Relaxed structures: In0.25Ga0.75As0.3125Sb0.6875/AlAs0.1875Sb0.8125 on InAs(001)

Each layer is strained to the substrate's lattice, and an alloy is one quasirandom cell.

A superlattice of the two layers (Al24As11Ga17In7Sb37), relaxed in r2SCAN:
96
Lattice="8.6069 0 0 0 8.6069 0 0 0 36.3367" pbc="T T T"
Ga 0.06 4.188 0.572
In 8.551 0.103 0.679
Ga 4.254 4.292 0.687
Ga 4.362 0.02 0.786
Sb 6.491 4.272 2.075
As 6.389 0.029 2.16
Sb 2.126 4.256 2.244
Sb 2.212 0.035 2.32
Ga 2.122 6.434 3.741
In 6.491 6.536 3.716
In 6.444 2.07 3.788
Ga 2.173 2.163 3.866
Sb 4.204 6.475 5.311
Sb 0.11 6.48 5.405
Sb 0.086 2.115 5.451
Sb 4.231 2.129 5.471
Ga 4.275 4.363 6.846
Ga 0.05 4.313 6.909
Ga 4.174 8.542 6.959
Ga 0.165 8.583 7.01
Sb 6.432 4.402 8.322
Sb 6.452 8.491 8.341
Sb 2.2 4.31 8.445
As 2.192 8.576 8.473
Ga 2.266 2.048 9.859
In 6.333 2.151 9.916
Ga 2.178 6.532 9.919
Ga 6.434 6.438 9.972
As 0.018 6.406 11.24
Sb 0.109 2.206 11.341
As 4.285 6.477 11.319
As 4.183 2.11 11.416
Ga 4.237 4.325 12.656
Ga 0.07 4.439 12.722
Ga 4.302 8.566 12.753
In 8.56 8.483 12.852
Sb 6.438 4.33 14.109
As 6.307 8.574 14.18
Sb 2.176 4.361 14.319
Sb 2.253 8.559 14.423
In 6.426 2.061 15.738
Ga 2.17 2.181 15.825
In 6.375 6.539 15.816
Ga 2.22 6.43 15.95
Sb 0.069 2.121 17.392
Sb 0.058 6.49 17.426
Sb 4.224 2.146 17.452
Sb 4.237 6.466 17.602
Al 8.594 4.298 18.9
Al 0.13 0.012 19.004
Al 4.303 4.251 19.034
Al 4.155 0.057 19.086
Sb 6.477 0.042 20.439
As 2.109 0.042 20.513
Sb 2.1 4.278 20.492
Sb 6.495 4.267 20.53
Al 2.129 6.561 21.873
Al 2.036 2.062 21.987
Al 6.462 6.499 21.973
Al 6.582 2.109 22.093
As 0.041 2.105 23.493
Sb 4.274 2.117 23.453
Sb 0.028 6.488 23.475
Sb 4.262 6.5 23.451
Al 0.019 4.197 24.864
Al 4.287 4.305 24.938
Al 4.19 0.011 25.049
Al 0.096 0.092 24.972
As 2.123 0.021 26.433
Sb 6.468 0.019 26.437
Sb 2.132 4.296 26.453
Sb 6.475 4.292 26.452
Al 2.143 2.042 27.88
Al 2.131 6.577 27.861
Al 6.457 2.133 28.008
Al 6.472 6.484 27.984
Sb 0.042 2.116 29.494
Sb 4.256 2.103 29.472
Sb 0.043 6.506 29.489
Sb 4.259 6.513 29.471
Al 4.26 4.296 30.939
Al 0.043 4.313 30.97
Al 0.1 0.005 31.1
Al 4.198 0.02 31.111
As 2.138 0.03 32.538
Sb 6.463 0.018 32.548
Sb 2.165 4.301 32.543
Sb 6.444 4.288 32.452
Al 2.171 6.579 33.937
Al 2.077 2.058 34.009
Al 6.432 6.426 34.012
Al 6.544 2.184 34.077
As 0.026 2.208 35.412
Sb 4.292 2.123 35.526
Sb 0.024 6.394 35.457
Sb 4.279 6.491 35.556
